Relaxed structures: R-3m Ba3As2O8(0001) on F-43m InP(110)

4 cells of Ba3As2O8(0001) on 5 of InP(110), with [1-210] along [001]; the film is strained by +4.4% and +2.3% in the plane and −1.8% along its normal. The learned potential PET-MAD placed the film on the substrate, for up to three pairs of terminations. DFT then relaxed up to 6 Å on each side of the interface, with the rest of the substrate held and the rest of the film rigid, and the same atoms of each slab alone.

The strained slab of R-3m Ba3As2O8(0001) alone (24 As, 36 Ba and 96 O atoms), relaxed in r2SCAN+rVV10:
156
Lattice="0 5.886 0 -20.8102 0 0 0 0 32" pbc="T T F"
Ba -12.907 1.711 6.554
Ba -2.496 1.712 6.554
Ba -18.116 4.659 6.554
Ba -7.709 4.655 6.554
O -15.627 0.004 6.902
O -10.42 2.952 6.902
O -0.009 2.959 6.904
O -5.223 5.885 6.9
O -20.441 0.218 6.972
O -10.031 0.212 6.974
O -18.256 1.91 7.038
O -7.852 1.912 7.039
O -4.819 3.148 6.977
O -15.228 3.151 6.973
O -13.056 4.858 7.039
O -2.649 4.859 7.036
As -19.865 1.709 7.546
As -9.461 1.705 7.545
As -14.664 4.646 7.545
As -4.257 4.645 7.544
Ba -16.33 1.661 9.007
Ba -5.925 1.656 9.006
O -12.939 1.769 8.955
O -2.529 1.77 8.955
Ba -11.129 4.604 9.007
Ba -0.725 4.608 9.008
O -18.145 4.713 8.955
O -7.738 4.715 8.955
O -19.973 1.763 9.232
O -9.571 1.762 9.232
O -14.773 4.702 9.231
O -4.364 4.707 9.231
As -12.917 1.713 10.644
As -2.511 1.714 10.644
As -18.121 4.656 10.644
As -7.715 4.656 10.644
O -12.114 0.302 11.138
O -1.708 0.303 11.14
O -17.318 3.245 11.137
O -6.912 3.243 11.136
O -17.31 0.16 11.192
O -6.904 0.158 11.193
O -14.534 1.709 11.178
O -4.128 1.71 11.176
O -12.108 3.103 11.192
O -1.703 3.104 11.193
O -19.737 4.653 11.178
O -9.332 4.652 11.178
Ba -19.849 1.707 11.747
Ba -9.444 1.707 11.747
Ba -14.647 4.65 11.747
Ba -4.242 4.65 11.747
Ba -16.394 1.72 13.32
Ba -5.989 1.72 13.32
Ba -11.192 4.663 13.32
Ba -0.786 4.663 13.32
O -18.949 0.165 13.902
O -8.544 0.165 13.902
O -13.699 0.321 13.89
O -3.294 0.321 13.89
O -11.302 1.678 13.914
O -0.897 1.678 13.914
O -13.747 3.108 13.902
O -3.341 3.108 13.902
O -18.901 3.264 13.89
O -8.496 3.264 13.89
O -16.505 4.621 13.914
O -6.1 4.621 13.914
As -12.92 1.719 14.466
As -2.515 1.719 14.466
As -18.122 4.662 14.466
As -7.717 4.662 14.466
O -16.363 1.699 15.845
O -5.958 1.699 15.845
O -11.16 4.642 15.845
O -0.755 4.642 15.845
Ba -19.855 1.713 16.002
Ba -9.45 1.713 16.002
Ba -14.653 4.656 16.002
Ba -4.248 4.656 16.002
O -12.939 1.73 16.16
O -2.534 1.73 16.16
O -18.141 4.673 16.16
O -7.736 4.673 16.16
As -16.383 1.709 17.538
As -5.978 1.709 17.538
As -11.181 4.652 17.538
As -0.776 4.652 17.538
O -20.807 0.164 18.116
O -10.402 0.164 18.116
O -15.556 0.321 18.104
O -5.151 0.321 18.104
O -18 1.749 18.09
O -7.595 1.749 18.09
O -15.604 3.107 18.116
O -5.199 3.107 18.116
O -20.758 3.264 18.104
O -10.353 3.264 18.104
O -12.798 4.692 18.09
O -2.393 4.692 18.09
Ba -12.912 1.707 18.686
Ba -2.507 1.707 18.686
Ba -18.115 4.65 18.686
Ba -7.71 4.65 18.686
Ba -19.863 1.72 20.259
Ba -9.457 1.72 20.259
Ba -14.66 4.663 20.259
Ba -4.255 4.663 20.259
O -12.012 0.165 20.841
O -1.607 0.165 20.841
O -17.167 0.321 20.829
O -6.762 0.321 20.829
O -17.215 3.108 20.841
O -6.81 3.108 20.841
O -11.965 3.264 20.829
O -1.56 3.264 20.829
O -14.771 1.678 20.853
O -4.366 1.678 20.853
O -19.974 4.621 20.853
O -9.568 4.621 20.853
As -16.389 1.72 21.373
As -5.984 1.72 21.373
As -11.186 4.663 21.373
As -0.781 4.663 21.373
O -19.811 1.693 22.759
O -9.406 1.693 22.759
O -14.609 4.636 22.759
O -4.204 4.636 22.759
Ba -12.925 1.713 23.012
Ba -2.52 1.713 23.012
Ba -18.128 4.656 23.012
Ba -7.723 4.656 23.012
O -16.407 1.727 23.066
O -6.002 1.727 23.066
O -11.205 4.67 23.066
O -0.8 4.67 23.066
As -19.85 1.709 24.453
As -9.444 1.709 24.453
As -14.647 4.652 24.453
As -4.242 4.652 24.453
O -13.854 0.152 25.032
O -3.449 0.152 25.032
O -11.055 1.729 25.003
O -0.65 1.729 25.003
O -19.057 3.095 25.032
O -8.652 3.095 25.032
O -16.257 4.672 25.003
O -5.852 4.672 25.003
O -19.073 0.322 25.05
O -8.668 0.322 25.05
O -13.87 3.265 25.05
O -3.465 3.265 25.05
Ba -16.378 1.698 25.458
Ba -5.973 1.698 25.458
Ba -11.176 4.641 25.458
Ba -0.77 4.641 25.458
